Relaxed structures from a DFT study of the Ga vacancy at the Ga core of the 90° Shockley partial in GaAs (F-43m)

They can include metastable forms and reference structures, such as a clean host or a free molecule. Learned potentials proposed many of the starting structures, and made any amorphous part.

The defect in the dipole's cell (As288Ga287, charge +2, net moment 1 μB), relaxed in r2SCAN:
575
Lattice="19.6274 -19.6999 0.0151 21.968 19.6999 -0.0305 0 0 16.0337" pbc="T T T"
Ga 22.771 -15.992 0.01
As 15.689 -13.537 0.011
As 22.647 -13.539 0.008
Ga 18.01 -12.712 0.012
Ga 24.932 -12.694 0.016
As 10.98 -10.274 0.019
As 17.97 -10.251 0.011
As 24.891 -10.246 0.008
Ga 13.306 -9.417 0.011
Ga 20.289 -9.435 0.009
Ga 27.187 -9.425 0.004
As 20.315 -6.976 0.009
As 27.2 -6.979 0.005
As 13.331 -6.935 0.006
Ga 22.633 -6.154 0.006
Ga 29.504 -6.186 0.021
Ga 8.646 -6.103 0.009
Ga 15.679 -6.137 0.012
As 15.766 -3.673 0.022
As 22.742 -3.694 0.003
As 29.56 -3.731 0.011
Ga 18.131 -2.874 0.011
Ga 25.063 -2.862 -0.004
As 3.544 -0.422 0.02
As 18.391 -0.422 0.037
Ga 20.754 0.418 0.006
Ga 13.563 0.55 0.001
As 35.461 2.822 -0.001
As 14.168 2.942 -0.004
As 21.091 2.862 0
Ga 16.512 3.683 -0.008
Ga 23.437 3.703 -0.005
Ga 37.775 3.706 -0.015
As 16.65 6.136 0.002
As 30.596 6.091 0.027
As 23.564 6.159 -0.003
Ga 32.938 6.938 -0.004
Ga 12.145 7.028 -0.013
Ga 18.957 6.96 -0.005
Ga 25.901 6.972 0
As 12.141 9.448 -0.01
As 19.006 9.416 0.001
As 25.952 9.438 -0.005
Ga 14.438 10.228 0.028
Ga 21.308 10.251 -0.009
Ga 28.283 10.261 0.006
As 21.287 12.711 -0.014
As 28.285 12.738 -0.013
Ga 16.699 13.474 -0.011
Ga 23.593 13.534 -0.019
Ga 18.869 16.8 -0.025
Ga 8.341 0.529 0.079
Ga 30.58 3.607 0.081
Ga 9.945 3.835 0.065
As 14.412 12.663 0.069
Ga 31.876 -3.008 0.214
As 32.439 -0.62 0.721
As 34.738 -0.614 1.735
As 28.773 -0.473 1.944
Ga 24.275 0.424 1.932
As 17.012 -16.819 2.005
Ga 19.317 -15.987 2.008
As 19.187 -13.536 2.01
As 26.083 -13.528 2.009
Ga 14.474 -12.754 2.015
Ga 21.49 -12.715 2.009
As 14.464 -10.271 2.014
As 21.445 -10.261 2.008
As 28.312 -10.243 2.006
Ga 30.619 -9.485 2.007
Ga 9.811 -9.424 2.024
Ga 16.797 -9.436 2.016
Ga 23.747 -9.436 2.01
As 30.607 -7.062 2.01
As 16.826 -6.965 2.022
As 23.767 -6.983 2.006
As 9.823 -6.934 2.015
Ga 19.163 -6.155 2.013
Ga 26.069 -6.167 2.005
Ga 12.147 -6.047 1.989
As 5.053 -3.687 2.008
As 19.269 -3.693 2.017
As 26.154 -3.712 1.998
As 12.149 -3.552 1.969
Ga 35.114 -3.033 2.005
Ga 7.386 -2.861 2.016
Ga 21.61 -2.866 2.002
Ga 28.46 -2.929 2.012
Ga 14.548 -2.832 2
As 7.142 -0.39 2.015
As 14.734 -0.369 1.995
As 21.903 -0.416 1.985
Ga 4.712 0.435 2.002
Ga 17.187 0.423 2.004
Ga 39.32 0.431 1.957
As 10.937 2.72 1.956
As 4.299 2.873 1.998
As 17.61 2.855 1.998
As 24.602 2.867 1.984
Ga 34.163 3.563 2.004
Ga 6.566 3.723 1.989
Ga 19.948 3.684 1.994
Ga 26.986 3.661 1.994
Ga 13.052 3.817 1.989
As 20.088 6.14 1.999
As 27.072 6.128 1.997
As 34.104 6.061 1.992
As 13.247 6.235 2
Ga 29.425 6.924 2.036
Ga 8.728 7.028 1.981
Ga 15.549 6.982 2.008
Ga 22.406 6.975 1.997
As 15.578 9.42 2.024
As 22.461 9.435 1.997
As 29.455 9.411 2.01
Ga 17.868 10.241 2.005
Ga 24.78 10.258 1.995
As 17.841 12.69 2.003
As 24.769 12.722 1.987
Ga 20.128 13.524 1.991
Ga 27.09 13.546 1.989
As 20.031 15.98 1.977
Ga 22.315 16.814 1.97
As 22.028 19.275 1.961
Ga 32.895 -6.29 2.116
As 31.706 2.766 2.134
As 32.858 -3.86 2.24
Ga 31.025 0.395 2.446
As 11.01 -0.226 3.756
As 38.115 -0.428 3.901
Ga 27.619 0.402 3.898
Ga 35.719 0.414 3.871
Ga 9.978 3.832 3.86
As 20.479 -16.828 4.009
Ga 22.766 -15.993 4.01
As 15.686 -13.549 4.012
As 22.64 -13.546 4.012
Ga 18.008 -12.722 4.011
Ga 24.928 -12.722 4.009
As 10.978 -10.285 4.024
As 17.973 -10.262 4.012
As 24.874 -10.277 4.012
Ga 27.162 -9.461 4.008
Ga 13.299 -9.408 4.01
Ga 20.291 -9.443 4.01
As 20.319 -6.985 4.009
As 27.156 -7.032 4.01
As 13.312 -6.916 3.998
Ga 29.466 -6.322 4.013
Ga 22.634 -6.158 4.007
Ga 8.643 -6.099 4.022
Ga 15.659 -6.108 4.018
As 29.455 -3.91 4.001
As 36.254 -3.76 4.027
As 22.739 -3.701 4
As 8.63 -3.611 4.022
As 15.723 -3.631 4.022
Ga 3.825 -2.892 4.004
Ga 18.102 -2.855 4.009
Ga 25.054 -2.875 3.996
Ga 10.986 -2.699 4.014
As 3.544 -0.43 3.975
As 18.334 -0.401 4.015
As 25.31 -0.423 3.968
Ga 1.197 0.422 3.975
Ga 20.741 0.419 3.987
Ga 13.659 0.534 4.015
Ga 8.168 0.555 4.01
As 28.13 2.823 4.02
As 14.195 2.939 3.971
As 21.091 2.862 3.99
As 35.433 2.853 3.99
As 7.715 2.961 4.01
Ga 16.528 3.695 4.009
Ga 23.44 3.691 3.986
Ga 37.774 3.694 3.971
As 16.654 6.148 4.014
As 23.565 6.151 3.995
As 9.861 6.252 3.992
Ga 32.938 6.923 4.005
Ga 12.141 7.049 4.002
Ga 18.961 6.962 4.005
Ga 25.901 6.966 3.997
As 19.007 9.415 4.005
As 25.95 9.434 3.996
As 12.134 9.47 4.013
Ga 14.446 10.21 4.037
Ga 21.307 10.249 4.001
Ga 28.282 10.257 4.007
As 21.284 12.707 3.995
As 28.282 12.737 3.994
Ga 16.7 13.49 4.015
Ga 23.588 13.528 3.989
As 23.489 15.986 3.977
Ga 18.873 16.819 3.973
Ga 30.562 3.6 4.129
As 30.588 6.084 4.069
As 14.431 12.637 4.078
Ga 31.666 -3.035 4.243
As 31.142 -0.633 4.77
As 28.831 -0.618 5.758
As 34.795 -0.478 5.92
Ga 39.29 0.42 5.915
As 22.03 19.284 5.94
As 16.987 -16.827 6.009
Ga 19.299 -15.998 6.01
As 19.175 -13.544 6.016
As 26.071 -13.521 6.019
Ga 14.514 -12.715 6.018
Ga 21.48 -12.724 6.015
As 21.436 -10.269 6.017
As 14.485 -10.246 6.008
As 28.31 -10.235 6.015
Ga 30.613 -9.462 6.034
Ga 9.81 -9.435 6.03
Ga 16.813 -9.427 6.012
Ga 23.737 -9.446 6.012
As 16.841 -6.963 6.003
As 23.752 -6.995 6.013
As 30.606 -7.035 6.04
As 9.816 -6.947 6.027
Ga 19.174 -6.151 6.007
Ga 26.053 -6.193 6.013
Ga 12.151 -6.081 6.013
As 5.018 -3.709 6.015
As 19.28 -3.692 5.996
As 26.114 -3.748 6.01
As 12.175 -3.586 6.003
Ga 28.416 -3.022 5.985
Ga 7.333 -2.875 6.003
Ga 21.618 -2.866 6
Ga 35.092 -2.941 6.014
Ga 14.565 -2.777 6.042
As 7.002 -0.408 5.974
As 21.894 -0.415 5.983
Ga 4.639 0.428 5.97
Ga 17.178 0.436 6.03
Ga 24.237 0.434 5.979
Ga 10.863 0.613 5.963
As 4.284 2.873 5.996
As 17.646 2.867 6.006
As 24.579 2.875 5.998
As 10.955 3.026 5.989
Ga 6.546 3.734 6.009
Ga 19.976 3.687 5.998
Ga 26.948 3.686 5.994
Ga 34.245 3.679 6.034
Ga 13.254 3.802 6.026
As 20.102 6.146 6.006
As 27.057 6.145 6.008
As 34.159 6.14 6.008
As 13.258 6.229 6.008
Ga 29.407 6.948 6.046
Ga 8.714 7.034 5.987
Ga 15.563 6.992 6.027
Ga 22.418 6.971 6.001
As 15.581 9.427 6.042
As 22.463 9.431 6.004
As 29.446 9.422 6.019
Ga 17.877 10.235 6.011
Ga 24.78 10.247 6.002
As 17.852 12.679 6.008
As 24.758 12.71 5.995
Ga 20.132 13.534 5.997
Ga 27.075 13.526 5.995
As 20.031 15.992 5.983
Ga 22.317 16.822 5.979
Ga 32.905 -6.278 6.092
As 14.717 -0.304 6.114
As 31.91 2.82 6.147
As 32.874 -3.845 6.17
Ga 32.56 0.441 6.452
As 25.453 -0.416 7.926
Ga 27.86 0.417 7.891
Ga 35.958 0.388 7.876
As 20.467 -16.829 8.013
Ga 22.753 -15.996 8.013
As 15.692 -13.541 8.025
As 22.639 -13.542 8.019
Ga 18.012 -12.715 8.024
Ga 24.92 -12.69 8.011
As 10.979 -10.279 8.037
As 17.972 -10.254 8.02
As 24.886 -10.243 8.017
Ga 13.31 -9.435 8.016
Ga 20.29 -9.435 8.02
Ga 27.18 -9.414 8.013
As 13.343 -6.957 7.994
As 20.316 -6.975 8.016
As 27.197 -6.97 8.02
Ga 8.595 -6.166 8.032
Ga 22.633 -6.151 8.016
Ga 29.504 -6.184 8.036
Ga 15.686 -6.142 8.007
As 36.247 -3.783 8.003
As 8.517 -3.705 8.03
As 15.791 -3.676 7.987
As 22.741 -3.689 8.008
As 29.56 -3.728 8.029
Ga 3.835 -2.878 8.024
Ga 10.846 -2.883 7.97
Ga 18.152 -2.867 8.004
Ga 25.061 -2.859 8.006
As 10.179 -0.473 7.963
As 3.568 -0.413 8.015
As 18.429 -0.416 7.975
As 38.268 -0.432 7.959
Ga 1.19 0.418 7.993
Ga 20.776 0.422 7.978
As 35.463 2.821 8.016
As 7.656 2.904 8.016
As 21.103 2.866 8.006
As 28.162 2.852 7.977
As 14.366 3.024 8.032
Ga 23.442 3.702 8.004
Ga 37.779 3.703 8
Ga 9.881 3.842 8.003
Ga 16.644 3.774 8.025
As 30.593 6.089 8.044
As 16.71 6.204 8.028
As 23.563 6.156 8.011
As 9.842 6.259 7.995
Ga 32.937 6.933 8.014
Ga 12.143 7.028 8.012
Ga 19.004 7.003 8.016
Ga 25.897 6.962 8.015
As 12.136 9.449 8.013
As 19.027 9.448 8.019
As 25.939 9.424 8.012
Ga 14.437 10.23 8.047
Ga 28.267 10.233 8.024
Ga 21.325 10.269 8.009
As 21.293 12.725 8.004
As 28.246 12.7 8.009
Ga 16.701 13.476 8.006
Ga 23.597 13.541 8.001
As 23.498 16 7.989
Ga 18.874 16.803 7.992
Ga 7.909 0.45 8.066
Ga 30.576 3.605 8.097
As 14.413 12.666 8.087
Ga 31.877 -3.007 8.231
Ga 13.846 0.652 8.283
As 32.44 -0.619 8.739
Ga 11.663 0.686 9.441
As 34.74 -0.613 9.751
As 12.249 -3.612 9.917
Ga 24.278 0.426 9.941
As 17.014 -16.819 10.024
Ga 19.319 -15.988 10.027
As 19.186 -13.535 10.027
As 26.055 -13.501 10.015
Ga 14.477 -12.759 10.03
Ga 21.489 -12.715 10.025
As 14.469 -10.277 10.025
As 21.443 -10.259 10.024
As 28.302 -10.222 10.017
Ga 30.614 -9.477 10.025
Ga 9.815 -9.426 10.044
Ga 16.801 -9.442 10.025
Ga 23.744 -9.433 10.023
As 30.606 -7.056 10.028
As 16.833 -6.971 10.022
As 23.762 -6.979 10.021
As 9.832 -6.935 10.029
Ga 19.169 -6.155 10.022
Ga 26.064 -6.161 10.021
Ga 12.181 -6.098 9.981
As 5.037 -3.691 10.037
As 19.282 -3.692 10.017
As 26.147 -3.706 10.014
Ga 35.116 -3.031 10.023
Ga 21.619 -2.861 10.011
Ga 28.455 -2.926 10.027
Ga 14.676 -2.833 9.995
As 28.763 -0.47 9.96
As 15.161 -0.411 10.042
As 21.911 -0.41 9.983
Ga 17.457 0.421 10.038
Ga 39.339 0.432 9.977
As 4.253 2.869 10.013
As 17.7 2.873 10.026
As 24.603 2.87 10.002
As 10.986 2.993 9.966
Ga 34.163 3.561 10.021
Ga 20.005 3.702 10.022
Ga 26.985 3.661 10.011
Ga 6.494 3.761 9.981
Ga 13.229 3.872 9.997
As 27.072 6.129 10.015
As 34.104 6.059 10.009
As 20.119 6.156 10.02
As 13.278 6.28 10.028
Ga 15.584 7.014 10.031
Ga 22.428 6.986 10.018
Ga 8.696 7.056 9.984
As 15.589 9.445 10.045
As 22.47 9.443 10.016
As 29.457 9.41 10.028
Ga 17.882 10.257 10.025
Ga 24.785 10.261 10.015
As 17.847 12.703 10.023
As 24.766 12.723 10.009
Ga 20.135 13.533 10.011
Ga 27.084 13.544 10.014
As 20.035 15.988 9.998
Ga 22.319 16.822 9.994
As 22.057 19.285 9.985
Ga 32.895 -6.287 10.134
Ga 7.356 -2.844 10.065
Ga 4.652 0.427 10.063
Ga 29.426 6.923 10.055
As 7.029 -0.379 10.172
As 31.703 2.766 10.151
As 32.859 -3.858 10.258
Ga 31.018 0.396 10.461
As 11.709 -0.383 11.672
As 38.12 -0.425 11.917
Ga 27.611 0.403 11.917
Ga 35.722 0.415 11.887
As 20.473 -16.826 12.037
Ga 22.759 -15.99 12.041
As 15.687 -13.545 12.032
As 22.634 -13.542 12.035
Ga 18.01 -12.718 12.03
Ga 24.918 -12.712 12.034
As 10.982 -10.285 12.042
As 17.971 -10.257 12.031
As 24.869 -10.268 12.03
Ga 27.158 -9.455 12.028
Ga 13.307 -9.419 12.026
Ga 20.29 -9.439 12.029
As 20.315 -6.979 12.028
As 27.152 -7.026 12.027
As 13.331 -6.934 12.01
Ga 29.463 -6.318 12.03
Ga 22.631 -6.155 12.026
Ga 8.678 -6.054 12.035
Ga 15.682 -6.136 12.031
As 29.451 -3.906 12.017
As 36.254 -3.758 12.045
As 15.781 -3.669 12.031
As 22.733 -3.696 12.021
As 8.706 -3.542 12.03
Ga 3.826 -2.884 12.038
Ga 18.152 -2.863 12.029
Ga 25.05 -2.872 12.017
Ga 11.162 -2.8 11.955
As 25.298 -0.418 11.99
Ga 1.201 0.425 12.027
Ga 14.037 0.426 12.028
Ga 20.831 0.419 12.034
As 28.127 2.823 12.04
As 14.267 2.891 11.98
As 21.12 2.869 12.027
As 35.435 2.855 12.008
As 7.617 3.007 11.999
Ga 16.568 3.7 12.017
Ga 23.459 3.7 12.015
Ga 37.777 3.697 11.991
Ga 9.866 3.879 11.959
As 16.675 6.152 12.031
As 23.579 6.16 12.018
As 9.845 6.291 11.976
Ga 32.938 6.923 12.023
Ga 18.977 6.969 12.022
Ga 25.913 6.977 12.018
Ga 12.14 7.06 12.024
As 19.015 9.421 12.024
As 25.964 9.447 12.016
As 12.131 9.479 12.03
Ga 21.314 10.255 12.02
Ga 28.297 10.277 12.024
As 21.288 12.712 12.015
As 28.31 12.763 12.011
Ga 16.7 13.492 12.034
Ga 23.591 13.533 12.012
As 23.492 15.991 12.001
Ga 18.873 16.821 11.993
As 3.55 -0.42 12.065
As 18.478 -0.416 12.077
Ga 30.56 3.6 12.147
As 30.589 6.085 12.088
Ga 14.445 10.215 12.057
As 14.431 12.641 12.097
Ga 8.091 0.625 12.184
Ga 31.663 -3.033 12.26
As 31.136 -0.632 12.786
Ga 10.533 0.65 13.486
As 28.827 -0.618 13.776
As 34.792 -0.477 13.933
Ga 39.281 0.423 13.938
As 16.988 -16.824 14.031
Ga 19.3 -15.993 14.037
As 19.175 -13.539 14.039
As 26.07 -13.499 14.045
Ga 14.513 -12.709 14.04
Ga 21.481 -12.72 14.041
As 21.434 -10.265 14.038
As 14.483 -10.239 14.036
As 28.312 -10.233 14.031
Ga 9.816 -9.423 14.045
Ga 16.813 -9.426 14.037
Ga 23.737 -9.446 14.037
As 16.84 -6.963 14.038
As 23.75 -6.995 14.034
As 9.837 -6.93 14.038
Ga 19.174 -6.153 14.036
Ga 26.052 -6.194 14.035
Ga 12.179 -6.091 14.027
As 5.061 -3.686 14.027
As 19.282 -3.694 14.039
As 26.111 -3.749 14.03
As 12.239 -3.607 14.024
Ga 28.413 -3.022 14.003
Ga 21.621 -2.867 14.032
Ga 35.09 -2.939 14.031
Ga 7.388 -2.834 14.029
Ga 14.627 -2.837 14.044
Ga 24.249 0.435 14.022
As 4.291 2.879 14.028
As 17.644 2.861 14.033
As 24.587 2.877 14.028
As 10.887 3.024 13.961
Ga 19.975 3.689 14.027
Ga 26.953 3.69 14.018
Ga 6.545 3.764 14.047
Ga 13.192 3.762 13.968
As 20.103 6.145 14.027
As 34.16 6.141 14.025
As 13.246 6.201 14.01
As 27.063 6.151 14.029
Ga 8.719 7.036 14.009
Ga 15.547 6.975 14.032
Ga 22.42 6.976 14.022
As 22.469 9.435 14.022
As 29.454 9.433 14.036
Ga 17.871 10.227 14.027
Ga 24.788 10.257 14.02
As 17.849 12.673 14.025
As 24.775 12.722 14.013
Ga 20.128 13.53 14.016
Ga 27.096 13.548 14.012
As 20.027 15.988 14.002
Ga 22.312 16.821 14
As 22.015 19.282 13.971
Ga 30.612 -9.456 14.052
As 30.605 -7.031 14.056
Ga 32.904 -6.275 14.109
As 14.891 -0.382 14.137
As 21.912 -0.416 14.05
Ga 4.674 0.438 14.07
Ga 17.292 0.422 14.071
Ga 34.245 3.681 14.051
Ga 29.411 6.956 14.064
As 15.576 9.414 14.057
As 32.872 -3.843 14.186
As 7.066 -0.378 14.166
As 31.911 2.821 14.164
Ga 32.557 0.442 14.466
As 10.872 -0.222 15.762
Ga 27.868 0.416 15.913
Ga 35.949 0.388 15.892
As 20.479 -16.823 16.037
As 36.243 -3.786 16.019
As 8.617 -3.62 16.031
Ga 3.845 -2.883 16.033
Ga 10.953 -2.705 15.959
As 25.465 -0.42 15.958
As 38.254 -0.435 15.975
Ga 1.172 0.423 16.021
As 7.71 2.923 16.024
As 28.168 2.852 15.997
As 9.859 6.253 16.005
As 23.503 15.995 16.002
